Relaxed surfaces of BaNi2Ge (P63/mmc)

Miller indices refer to the conventional cell with roughly a = 4.2 Å, c = 11.4 Å. A slab's termination, or an adsorbate's site, needn't be the most stable one. Unless it was free, the lattice is the bulk crystal's, which may come from another functional.

A (0001) slab (4 Ba, 4 Ge and 8 Ni atoms), relaxed in r2SCAN:
16
Lattice="4.1267 0 0 0 7.1477 0 0 0 26.9417" pbc="T T F"
Ba 2.063 1.136 8.26
Ni 0 2.358 10.32
Ni 2.063 5.988 10.469
Ge 0 0.001 10.744
Ge 2.063 3.587 10.673
Ni 0 4.755 10.835
Ni 2.063 1.217 11.115
Ba 0 2.402 13.459
Ba 2.063 5.976 13.483
Ni 0 4.791 15.827
Ni 2.063 1.181 16.107
Ge 2.063 3.575 16.198
Ge 0 0.013 16.269
Ni 0 2.415 16.473
Ni 2.063 5.932 16.622
Ba 0 4.71 18.682

A (0001) slab (2 Ba, 2 Ge and 4 Ni atoms), relaxed in r2SCAN with the first 4 atoms held:
8
Lattice="4.1267 0 0 -2.0634 3.5739 0 0 0 24.482" pbc="T T F"
Ni 0 2.383 10.36
Ge 0 0 10.685
Ni 2.063 1.191 11.011
Ba 0 2.383 13.471
Ba 2.063 1.191 8.103
Ni 2.063 1.191 15.996
Ge 0 0 16.268
Ni 0 2.383 16.391
